Relaxed structures: Fm-3m LaMg3(100) on Pnma Cd2GeAs4(001)

2 cells of LaMg3(100) on 1 of Cd2GeAs4(001), with [010] along [100]; the film is strained by −0.7% and −3.2% in the plane and +2.2% along its normal. The learned potential PET-MAD placed the film on the substrate, for up to three pairs of terminations. DFT then relaxed up to 6 Å on each side of the interface, with the rest of the substrate held and the rest of the film rigid, and the same atoms of each slab alone.

The interface (32 As, 16 Cd, 8 Ge, 8 La and 24 Mg atoms), relaxed in r2SCAN+rVV10:
88
Lattice="7.2303 0 0 0 7.4164 0 0 0 51.84" pbc="T T F"
As 0.278 3.783 6.546
As 0.272 7.347 6.543
Cd 2.626 0.001 7.678
Cd 2.626 3.703 7.688
Ge 6.765 1.857 7.851
As 6.484 5.564 7.89
As 4.38 1.853 8.424
As 2.921 5.564 9.595
As 0.808 1.851 9.969
Ge 0.538 5.564 10.001
Cd 4.308 0.211 10.623
Cd 4.314 3.505 10.622
As 6.898 0.083 11.198
As 6.901 3.625 11.196
As 3.29 0.098 13.077
As 3.29 3.61 13.077
Cd 0.666 0.19 13.649
Cd 0.666 3.518 13.649
As 4.443 1.854 14.324
Ge 4.191 5.562 14.253
As 6.555 5.562 14.792
As 0.675 1.854 15.818
As 2.787 5.562 16.286
Ge 3.039 1.854 16.357
Cd 6.564 3.898 16.96
Cd 6.564 7.226 16.96
As 3.94 3.806 17.533
As 3.94 7.318 17.533
As 0.325 3.806 19.442
As 0.325 7.318 19.442
Cd 2.949 3.898 20.014
Cd 2.949 7.226 20.014
Ge 6.654 1.854 20.618
As 6.402 5.562 20.689
As 4.29 1.854 21.157
As 2.94 5.562 22.183
As 0.828 1.854 22.651
Ge 0.576 5.562 22.722
Cd 4.281 0.19 23.326
Cd 4.281 3.518 23.326
As 6.905 0.098 23.898
As 6.905 3.61 23.898
As 3.235 0.093 25.756
As 3.234 3.579 25.755
Cd 0.607 0.064 26.415
Cd 0.607 3.62 26.419
As 4.471 1.836 26.935
Ge 4.131 5.544 26.925
As 6.427 5.552 27.631
As 0.613 1.837 28.502
As 2.516 5.536 28.762
Ge 3.005 1.83 28.912
Cd 6.83 3.994 29.942
Cd 6.799 7.111 29.948
As 3.388 3.787 30.394
As 3.381 7.285 30.393
La 1.326 1.831 31.696
Mg 1.364 5.536 32.122
La 5.073 5.533 32.123
Mg 5.057 1.824 32.204
Mg 3.14 0.078 33.94
Mg 3.141 3.569 33.941
Mg 6.94 0.054 33.984
Mg 6.938 3.594 33.985
La 1.45 5.531 35.732
La 5.061 1.822 35.802
Mg 5.046 5.531 35.819
Mg 1.438 1.823 35.943
Mg 3.253 3.677 37.676
Mg 6.868 3.677 37.676
Mg 3.253 7.385 37.676
Mg 6.868 7.385 37.676
La 1.446 1.822 39.586
Mg 5.061 1.822 39.586
Mg 1.446 5.531 39.586
La 5.061 5.531 39.586
Mg 3.257 3.676 41.445
Mg 6.875 3.677 41.445
Mg 3.26 7.386 41.445
Mg 6.873 7.384 41.445
Mg 1.448 1.82 43.339
La 5.063 1.824 43.332
La 1.448 5.532 43.332
Mg 5.064 5.529 43.339
Mg 3.261 3.683 45.353
Mg 6.868 3.67 45.351
Mg 3.252 7.378 45.351
Mg 6.876 7.391 45.353

The strained slab of Fm-3m LaMg3(100) alone (8 La and 24 Mg atoms), relaxed in r2SCAN+rVV10:
32
Lattice="7.2303 0 0 0 7.4164 0 0 0 26.88" pbc="T T F"
La 1.453 1.805 6.666
La 5.066 5.519 6.709
Mg 5.066 1.808 6.991
Mg 1.452 5.519 7.015
Mg 3.254 3.652 8.688
Mg 6.879 3.651 8.687
Mg 3.254 7.381 8.69
Mg 6.878 7.381 8.689
Mg 5.067 5.516 10.547
Mg 1.452 1.808 10.554
La 5.068 1.809 10.64
La 1.451 5.516 10.628
Mg 3.26 3.663 12.476
Mg 6.875 3.663 12.476
Mg 3.26 7.371 12.476
Mg 6.875 7.371 12.476
La 1.452 1.809 14.386
Mg 5.067 1.809 14.386
Mg 1.452 5.517 14.386
La 5.067 5.517 14.386
Mg 3.264 3.662 16.245
Mg 6.881 3.664 16.245
Mg 3.266 7.372 16.245
Mg 6.879 7.37 16.245
Mg 1.455 1.807 18.14
La 5.069 1.81 18.132
La 1.454 5.518 18.132
Mg 5.07 5.515 18.14
Mg 3.267 3.669 20.153
Mg 6.874 3.656 20.151
Mg 3.259 7.364 20.151
Mg 6.882 7.378 20.153

The interface (32 As, 16 Cd, 8 Ge, 8 La and 24 Mg atoms), relaxed in r2SCAN+rVV10:
88
Lattice="7.2303 0 0 0 7.4164 0 0 0 51.84" pbc="T T F"
As 0.278 3.783 6.644
As 0.272 7.347 6.641
Cd 2.626 0.001 7.777
Cd 2.626 3.703 7.787
Ge 6.765 1.857 7.949
As 6.484 5.564 7.988
As 4.38 1.853 8.522
As 2.921 5.564 9.693
As 0.808 1.851 10.068
Ge 0.538 5.564 10.1
Cd 4.308 0.211 10.722
Cd 4.314 3.505 10.72
As 6.898 0.083 11.297
As 6.901 3.625 11.294
As 3.29 0.098 13.175
As 3.29 3.61 13.175
Cd 0.666 0.19 13.748
Cd 0.666 3.518 13.748
As 4.443 1.854 14.422
Ge 4.191 5.562 14.351
As 6.555 5.562 14.89
As 0.675 1.854 15.916
As 2.787 5.562 16.384
Ge 3.039 1.854 16.455
Cd 6.564 3.898 17.059
Cd 6.564 7.226 17.059
As 3.94 3.806 17.631
As 3.94 7.318 17.631
As 0.325 3.806 19.54
As 0.325 7.318 19.54
Cd 2.949 3.898 20.113
Cd 2.949 7.226 20.113
Ge 6.654 1.854 20.716
As 6.402 5.562 20.787
As 4.29 1.854 21.255
As 2.94 5.562 22.281
As 0.828 1.854 22.749
Ge 0.576 5.562 22.82
Cd 4.281 0.19 23.424
Cd 4.281 3.518 23.424
As 6.905 0.098 23.996
As 6.905 3.61 23.996
As 3.234 0.113 25.86
As 3.226 3.592 25.881
Cd 0.611 0.092 26.523
Cd 0.581 3.624 26.527
As 4.526 1.849 26.988
Ge 4.033 5.56 27.112
As 6.391 5.595 27.725
As 0.797 1.881 28.662
As 2.368 5.546 28.928
Ge 3.225 1.768 29.084
Cd 6.936 3.936 29.98
Cd 7.204 6.964 30.007
As 3.278 7.125 30.604
As 4.363 3.1 30.85
Mg 1.546 1.665 31.457
Mg 2.178 4.653 31.457
Mg 5.234 5.493 31.686
Mg 5.652 1.095 31.924
La 0.477 6.704 33.549
Mg 0.329 3.023 33.878
La 3.856 3.077 33.867
Mg 3.965 6.746 34.057
Mg 5.826 1.115 35.635
Mg 5.818 4.944 35.694
Mg 2.075 1.135 35.751
Mg 2.075 4.931 35.776
La 0.326 3.024 37.621
Mg 3.941 3.024 37.621
Mg 0.326 6.733 37.621
La 3.941 6.733 37.621
Mg 2.134 1.17 39.531
Mg 5.749 1.17 39.531
Mg 2.134 4.878 39.531
Mg 5.749 4.878 39.531
Mg 0.328 3.025 41.428
La 3.938 3.027 41.374
La 0.322 6.735 41.374
Mg 3.943 6.734 41.428
Mg 2.132 1.171 43.296
Mg 5.755 1.177 43.297
Mg 2.139 4.886 43.297
Mg 5.747 4.879 43.296
Mg 3.938 3.025 45.005
Mg 0.323 6.733 45.005
La 0.326 3.03 45.28
La 3.941 6.738 45.28

The strained slab of Fm-3m LaMg3(100) alone (8 La and 24 Mg atoms), relaxed in r2SCAN+rVV10:
32
Lattice="7.2303 0 0 0 7.4164 0 0 0 26.88" pbc="T T F"
Mg 2.003 1.202 6.816
Mg 5.62 1.208 6.816
Mg 2.005 4.917 6.816
Mg 5.618 4.911 6.816
Mg 0.197 3.06 8.772
Mg 3.812 6.768 8.772
La 3.811 3.06 8.864
La 0.196 6.768 8.864
Mg 2.004 1.205 10.666
Mg 5.619 1.206 10.666
Mg 2.004 4.914 10.666
Mg 5.619 4.913 10.666
La 0.197 3.059 12.496
Mg 3.812 3.059 12.496
Mg 0.197 6.768 12.496
La 3.812 6.768 12.496
Mg 2.004 1.205 14.405
Mg 5.619 1.205 14.405
Mg 2.004 4.914 14.405
Mg 5.619 4.914 14.405
La 3.808 3.062 16.248
La 0.193 6.771 16.248
Mg 0.199 3.061 16.302
Mg 3.814 6.769 16.302
Mg 2.002 1.206 18.17
Mg 5.625 1.212 18.171
Mg 2.01 4.921 18.171
Mg 5.618 4.915 18.17
Mg 3.809 3.06 19.879
Mg 0.194 6.768 19.879
La 0.196 3.065 20.155
La 3.811 6.774 20.155
